Relaxed surfaces of CaSc2O3F (Cmcm)

Miller indices refer to the conventional cell with roughly a = 3.1 Å, b = 10.1 Å, c = 10.6 Å. A slab's termination, or an adsorbate's site, needn't be the most stable one. Unless it was free, the lattice is the bulk crystal's, which may come from another functional.

A (001) slab (8 Ca, 8 F, 24 O and 16 Sc atoms), relaxed in PBEsol:
56
Lattice="3.0775 0 0 0 10.3557 0 0 0 35.95" pbc="T T F"
F 1.539 0.337 7.638
Ca 0 9.106 7.705
O 1.539 8.01 8.961
O 0 2.724 9.056
Sc 1.539 1.482 9.437
Sc 0 6.574 9.596
O 0 0.063 10.165
O 1.539 5.295 10.32
Sc 0 3.839 10.67
Sc 1.539 9.049 10.76
O 1.539 2.456 11.323
O 0 7.656 11.336
Ca 0 1.392 12.677
Ca 1.539 6.492 12.682
F 0 4.714 12.797
F 1.539 9.959 12.773
O 1.539 2.369 14.175
O 0 7.533 14.155
Sc 0 3.777 14.794
Sc 1.539 8.946 14.774
O 1.539 5.12 15.408
O 0 10.294 15.395
Sc 1.539 1.313 15.942
Sc 0 6.5 15.94
O 0 2.72 16.566
O 1.539 7.906 16.556
F 1.539 0.391 17.974
Ca 1.539 3.785 17.979
F 0 5.568 17.976
Ca 0 8.963 17.971
O 0 2.728 19.394
O 1.539 7.898 19.384
Sc 1.539 1.322 20.01
Sc 0 6.491 20.008
O 0 10.298 20.542
O 1.539 5.116 20.555
Sc 0 3.768 21.176
Sc 1.539 8.955 21.156
O 1.539 2.355 21.795
O 0 7.547 21.775
F 0 4.781 23.177
F 1.539 9.891 23.153
Ca 0 1.314 23.268
Ca 1.539 6.57 23.273
O 1.539 2.478 24.614
O 0 7.634 24.627
Sc 0 3.871 25.19
Sc 1.539 9.017 25.281
O 0 0.117 25.63
O 1.539 5.24 25.785
Sc 1.539 1.397 26.354
Sc 0 6.66 26.513
O 1.539 7.902 26.894
O 0 2.832 26.99
Ca 1.539 3.928 28.245
F 0 5.515 28.312

A (001) slab (4 Ca, 4 F, 12 O and 8 Sc atoms), relaxed in PBEsol with the first 14 atoms held:
28
Lattice="3.0775 0 0 1.5388 5.1778 0 0 0 34.5353" pbc="T T F"
O 3.078 2.772 12.743
Sc 1.539 1.362 13.364
O 0 0 13.944
Sc 3.078 3.816 14.524
O 1.539 2.406 15.145
Ca 3.078 1.359 16.56
F 3.078 4.755 16.56
O 1.539 2.406 17.975
Sc 3.078 3.816 18.597
O 0 0 19.177
Sc 1.539 1.362 19.756
O 3.078 2.772 20.378
F 1.539 0.422 21.793
Ca 1.539 3.819 21.793
O 1.539 2.48 7.645
Sc 3.078 3.689 8.194
O 1.539 5.044 8.851
Sc 1.539 1.306 9.246
O 3.078 2.685 9.937
F 1.539 0.422 11.349
Ca 1.539 3.812 11.294
O 3.078 2.772 23.206
Sc 1.539 1.384 23.822
O 3.078 0.037 24.444
Sc 3.078 3.819 25.021
O 1.539 2.408 25.671
Ca 3.078 1.151 26.769
F 3.078 4.733 26.956

A (023) slab (16 Ca, 16 F, 48 O and 32 Sc atoms), relaxed in PBEsol:
112
Lattice="3.0775 0 0 0 37.4597 0 0 0 26.5922" pbc="T T F"
O 1.539 37.138 7.948
O 0 18.489 7.979
O 0 34.072 7.955
F 0 2.467 8.265
F 1.539 21.277 8.264
O 0 5.715 8.533
O 1.539 24.521 8.517
Sc 1.539 35.183 8.538
Sc 0 16.653 8.619
Sc 0 25.88 8.748
Sc 1.539 7.066 8.77
Sc 0 0.442 8.943
Ca 1.539 3.97 8.952
Sc 1.539 19.303 9.017
Ca 0 22.794 8.95
Ca 0 32.136 9.061
Ca 1.539 13.289 9.182
Sc 0 28.81 9.217
O 0 8.487 9.281
Sc 1.539 10.006 9.254
O 1.539 27.298 9.252
O 0 11.566 9.369
O 1.539 30.392 9.392
O 0 36.08 9.938
F 0 14.852 10.033
O 1.539 17.408 9.971
F 1.539 33.469 10.094
O 1.539 1.178 10.488
O 0 19.973 10.482
O 0 3.941 10.815
O 1.539 22.741 10.812
F 1.539 6.698 10.988
F 0 25.497 10.961
O 1.539 9.99 11.311
O 0 28.76 11.281
Sc 0 11.468 11.521
Sc 1.539 30.226 11.528
Ca 1.539 36.255 11.615
Sc 0 2.076 11.653
O 1.539 12.941 11.697
Ca 0 17.551 11.68
Sc 1.539 20.876 11.667
Ca 0 8.286 11.811
Ca 1.539 27.065 11.805
O 0 31.669 11.75
Sc 1.539 4.784 12.079
Sc 0 14.373 12.124
Sc 0 23.589 12.075
Sc 1.539 33.084 12.152
O 1.539 15.876 12.424
O 0 34.589 12.413
F 0 0.178 12.841
F 1.539 18.954 12.847
O 1.539 2.907 12.944
O 0 21.72 12.953
O 0 5.613 13.309
O 1.539 24.446 13.283
O 1.539 8.34 13.639
O 0 27.153 13.648
F 0 11.105 13.745
F 1.539 29.882 13.751
O 0 14.183 14.168
O 1.539 32.93 14.179
Sc 0 34.435 14.44
Sc 1.539 6.471 14.517
Sc 1.539 15.686 14.468
Sc 0 25.276 14.513
Ca 0 2.995 14.787
Ca 1.539 21.774 14.782
O 1.539 35.851 14.842
Sc 0 9.183 14.925
Ca 1.539 12.508 14.912
O 0 17.119 14.895
Sc 1.539 27.984 14.939
Ca 0 31.264 14.977
Sc 1.539 18.591 15.071
Sc 0 37.293 15.064
O 1.539 1.3 15.311
O 0 20.07 15.281
F 1.539 4.562 15.631
F 0 23.362 15.604
O 0 7.319 15.78
O 1.539 26.118 15.778
O 1.539 10.086 16.11
O 0 28.882 16.105
F 0 34.05 16.498
O 0 12.651 16.622
F 1.539 15.207 16.559
O 1.539 31.439 16.654
O 1.539 18.494 17.223
O 0 37.127 17.2
O 0 2.762 17.341
Sc 0 20.054 17.338
O 1.539 21.572 17.311
Sc 1.539 1.25 17.375
Ca 0 16.771 17.41
Ca 1.539 35.383 17.532
Ca 1.539 7.265 17.642
Sc 0 10.757 17.576
Ca 0 26.089 17.64
Sc 1.539 29.617 17.649
Sc 1.539 4.179 17.844
Sc 0 22.994 17.822
Sc 1.539 13.406 17.973
O 0 5.538 18.075
O 1.539 24.345 18.059
Sc 0 32.336 18.054
F 0 8.782 18.328
F 1.539 27.592 18.327
O 1.539 11.57 18.614
O 0 30.382 18.644
O 1.539 33.447 18.637

A (130) slab (10 Ca, 10 F, 30 O and 20 Sc atoms), relaxed in PBEsol:
70
Lattice="6.9369 0 0 0 10.465 0 0 0 26.0169" pbc="T T F"
F 2.112 7.849 7.535
Ca 6.681 7.849 7.619
O 4.879 6.434 8.08
O 4.879 9.263 8.08
Sc 2.792 5.902 8.272
Sc 2.792 9.796 8.272
O 0.738 5.452 8.41
O 0.738 10.245 8.41
Sc 5.678 0.51 8.654
Sc 5.678 4.723 8.654
O 3.581 1.076 8.873
O 3.581 4.157 8.873
Ca 1.94 2.616 8.985
F 6.46 2.616 9.21
Ca 4.669 7.849 9.879
F 0.055 7.849 9.954
O 2.843 6.439 10.272
O 2.843 9.258 10.272
Sc 0.762 5.809 10.497
Sc 0.762 9.888 10.497
O 5.679 0.049 10.707
O 5.679 5.184 10.707
Sc 3.629 0.608 10.946
Sc 3.629 4.624 10.946
O 1.581 1.183 11.14
O 1.581 4.05 11.14
Ca 6.749 2.616 11.523
F 4.354 2.616 11.554
Ca 2.583 7.849 12.143
F 4.96 7.849 12.191
O 0.803 6.437 12.596
O 0.803 9.26 12.596
Sc 5.679 5.808 12.76
Sc 5.679 9.889 12.76
O 3.634 0 13.008
O 3.634 5.233 13.008
Sc 1.588 0.576 13.257
Sc 1.588 4.657 13.257
O 6.465 1.205 13.421
O 6.465 4.028 13.421
F 2.307 2.616 13.826
Ca 4.684 2.616 13.874
Ca 0.519 7.849 14.493
F 2.913 7.849 14.463
O 5.686 6.415 14.877
O 5.686 9.282 14.877
Sc 3.638 5.841 15.071
Sc 3.638 9.857 15.071
O 1.588 5.281 15.31
O 1.588 10.416 15.31
Sc 6.505 0.577 15.52
Sc 6.505 4.656 15.52
O 4.425 1.207 15.745
O 4.425 4.026 15.745
F 0.276 2.616 16.063
Ca 2.598 2.616 16.138
F 0.808 7.849 16.807
Ca 5.328 7.849 17.032
O 3.686 6.308 17.144
O 3.686 9.389 17.144
Sc 1.589 5.742 17.363
Sc 1.589 9.955 17.363
O 6.53 0.22 17.607
O 6.53 5.013 17.607
Sc 4.475 0.669 17.745
Sc 4.475 4.563 17.745
O 2.388 1.202 17.937
O 2.388 4.031 17.937
Ca 0.587 2.616 18.398
F 5.155 2.616 18.482

A (131) slab (10 Ca, 10 F, 30 O and 20 Sc atoms), relaxed in PBEsol with the first 27 atoms held:
70
Lattice="6.9369 0 0 2.048 10.7142 0 0 0 26.1385" pbc="T T F"
O 5.682 8.252 11.198
Sc 3.641 8.766 11.559
O 8.502 9.328 11.897
Ca 2.62 5.398 11.997
F 4.973 5.39 12.033
O 0.814 3.919 12.135
Sc 5.674 3.267 12.207
O 3.634 2.648 12.32
Sc 1.593 2.03 12.432
O 6.454 1.378 12.504
F 4.342 10.621 12.606
Ca 6.696 10.613 12.642
O 7.751 6.683 12.742
Sc 5.674 7.245 13.081
O 3.634 7.759 13.442
Sc 1.593 8.274 13.802
O 6.454 8.836 14.141
Ca 7.508 4.905 14.241
F 2.925 4.897 14.277
O 5.703 3.426 14.379
Sc 3.626 2.774 14.451
O 1.586 2.156 14.563
O 4.405 0.885 14.748
Sc 6.482 1.537 14.676
F 2.294 10.129 14.85
Ca 4.648 10.121 14.886
O 5.703 6.19 14.986
Ca 6.666 6.244 7.541
F 2.107 6.424 7.55
O 4.832 4.878 7.715
O 7.636 3.948 7.846
Sc 2.78 4.354 7.855
Ca 1.881 0.994 7.979
O 3.551 2.49 8.029
Sc 5.646 3.077 8.009
F 6.563 1.176 8.111
O 4.938 7.588 8.395
Sc 2.852 8.194 8.597
O 7.774 8.689 8.988
Sc 5.744 9.156 9.215
O 3.615 9.777 9.63
Ca 4.693 5.871 9.811
O 2.835 4.415 9.903
F 7.025 5.889 9.852
Sc 0.749 3.769 9.977
O 5.639 3.198 10.079
O 1.56 1.891 10.245
Sc 3.628 2.489 10.18
Ca 6.699 0.337 10.259
F 4.341 0.4 10.352
O 2.856 7.194 10.48
Sc 7.721 7.736 10.855
Sc 3.625 6.727 15.292
O 1.579 7.195 15.661
Sc 6.522 7.796 16.023
O 4.438 8.329 16.376
F 0.871 4.366 16.543
O 3.702 2.854 16.562
Sc 1.61 2.264 16.659
Ca 5.42 4.426 16.7
Sc 4.46 1.034 16.828
O 6.531 1.486 16.804
O 2.403 0.458 16.93
F 7.153 9.673 16.973
O 3.637 5.77 17.19
Ca 2.54 9.856 17.283
Sc 1.589 6.423 17.604
O 6.442 6.661 17.805
Sc 4.464 7.262 18.106
O 2.58 7.906 18.468
